Relaxed structures: P-4m2 AlGaAs2(112) [zincblende (110)] on Pm-3m BaSnO3(110)

1 cell of AlGaAs2(112) on 2 of BaSnO3(110), with [1-10] along [1-10]; the film is strained by +3.2% and +3.0% in the plane and −1.5% along its normal. The learned potential PET-MAD placed the film on the substrate, for up to three pairs of terminations. DFT then relaxed up to 6 Å on each side of the interface, with the rest of the substrate held and the rest of the film rigid, and the same atoms of each slab alone.

The interface (11 Al, 22 As, 14 Ba, 11 Ga, 42 O and 14 Sn atoms), relaxed in r2SCAN+rVV10:
114
Lattice="0 5.8312 0 -8.2465 0 0 0 0 56" pbc="T T F"
O -6.184 4.471 7.277
O -2.061 4.471 7.277
Ba -8.245 5.684 8.285
Ba -4.122 5.684 8.285
O -8.245 2.621 8.429
O -4.122 2.621 8.429
Sn -6.183 2.974 8.526
Sn -2.06 2.974 8.526
O -6.185 1.304 9.725
O -2.061 1.304 9.725
O -6.188 4.23 10.097
O -2.065 4.23 10.097
O -4.124 0.017 11.356
O -0.001 0.017 11.356
Ba -4.126 2.889 11.407
Ba -0.003 2.889 11.407
Sn -6.185 5.826 11.36
Sn -2.062 5.826 11.36
O -6.185 1.458 12.829
O -2.062 1.458 12.829
O -6.185 4.373 12.829
O -2.062 4.373 12.829
Ba -4.123 0 14.287
Ba 0 0 14.287
Sn -6.185 2.916 14.287
O -4.123 2.916 14.287
Sn -2.062 2.916 14.287
O 0 2.916 14.287
O -6.185 1.458 15.745
O -2.062 1.458 15.745
O -6.185 4.373 15.745
O -2.062 4.373 15.745
Sn -6.185 0 17.203
O -4.123 0 17.203
Sn -2.062 0 17.203
O 0 0 17.203
Ba -4.123 2.916 17.203
Ba 0 2.916 17.203
O -6.185 1.458 18.66
O -2.062 1.458 18.66
O -6.185 4.373 18.66
O -2.062 4.373 18.66
Ba -4.123 0 20.118
Ba 0 0 20.118
Sn -6.185 2.916 20.118
O -4.123 2.916 20.118
Sn -2.062 2.916 20.118
O 0 2.916 20.118
O -6.185 1.458 21.576
O -2.062 1.458 21.576
O -6.185 4.373 21.576
O -2.062 4.373 21.576
O -4.124 0.019 23.031
O -0.001 0.022 23.03
Ba -4.125 2.91 22.989
Ba -0.001 2.909 22.99
Sn -6.186 5.82 23.041
Sn -2.062 5.821 23.041
O -6.191 4.302 24.403
O -2.06 4.293 24.385
O -6.184 1.26 24.679
O -2.064 1.256 24.695
O -4.128 2.86 25.701
O 0.001 2.852 25.71
Sn -6.187 2.91 25.857
Sn -2.065 2.92 25.857
Ba -4.119 5.704 26.078
Ba -0.004 5.703 26.074
O -6.18 4.283 27.334
O -2.054 4.31 27.293
As -8.208 1.956 28.78
As -4.115 1.968 28.785
Al -6.167 3.411 28.904
Ga -2.037 3.356 28.974
Ga -8.211 0.539 30.769
Al -4.108 0.539 30.765
As -6.16 4.952 30.806
As -2.037 4.965 30.814
As -8.226 2.018 32.76
As -4.096 2.011 32.755
Ga -6.16 3.436 32.758
Al -2.039 3.435 32.753
Al -8.223 0.527 34.722
Ga -4.092 0.527 34.729
As -6.164 4.935 34.728
As -2.029 4.921 34.723
As -8.222 2.006 36.693
As -4.11 2.02 36.699
Al -6.169 3.442 36.693
Ga -2.038 3.442 36.7
Ga -8.23 0.527 38.671
Al -4.114 0.527 38.664
As -6.168 4.921 38.664
As -2.056 4.935 38.67
As -4.114 2.006 40.635
As -0.002 2.02 40.641
Ga -6.176 3.442 40.641
Al -2.061 3.442 40.635
Ga -4.122 0.527 42.612
Al -0.006 0.527 42.605
As -6.195 4.935 42.612
As -2.06 4.921 42.606
As -8.237 1.998 44.576
As -4.129 1.988 44.6
Al -6.179 3.437 44.56
Ga -2.063 3.426 44.571
As -6.177 4.941 46.533
Ga -8.241 0.54 46.608
Al -4.117 0.536 46.629
As -2.06 4.949 46.554
Ga -6.194 3.031 48.047
Al -2.054 3.036 48.054
As -8.243 1.853 48.703
As -4.125 1.879 48.688

The strained slab of P-4m2 AlGaAs2(112) [zincblende (110)] alone (11 Al, 22 As and 11 Ga atoms), relaxed in r2SCAN+rVV10:
44
Lattice="0 5.8312 0 -8.2465 0 0 0 0 33.6" pbc="T T F"
As -8.236 1.845 6.76
As -4.112 1.869 6.766
Al -6.18 3.014 7.43
Ga -2.042 3.015 7.419
Al -4.111 0.528 8.833
Ga -8.232 0.524 8.851
As -6.169 4.936 8.914
As -2.051 4.933 8.922
As -8.234 1.982 10.878
As -4.1 1.969 10.869
Ga -6.163 3.414 10.904
Al -2.048 3.416 10.898
Al -8.226 0.509 12.855
Ga -4.096 0.509 12.862
As -6.168 4.918 12.862
As -2.033 4.904 12.856
As -8.226 1.988 14.827
As -4.114 2.002 14.833
Al -6.172 3.425 14.826
Ga -2.042 3.425 14.833
Ga -8.234 0.509 16.804
Al -4.118 0.509 16.797
As -6.171 4.904 16.798
As -2.06 4.918 16.804
As -4.117 1.988 18.769
As -0.006 2.002 18.774
Ga -6.18 3.425 18.775
Al -2.064 3.425 18.768
Ga -4.126 0.509 20.746
Al -0.01 0.509 20.739
As -6.199 4.918 20.745
As -2.063 4.904 20.74
As -8.241 1.98 22.709
As -4.133 1.97 22.734
Al -6.183 3.419 22.693
Ga -2.066 3.408 22.705
Ga -8.245 0.522 24.741
As -6.181 4.923 24.666
As -2.064 4.931 24.688
Al -4.12 0.518 24.762
Ga -6.198 3.013 26.18
Al -2.058 3.018 26.187
As 0 1.835 26.836
As -4.129 1.861 26.822
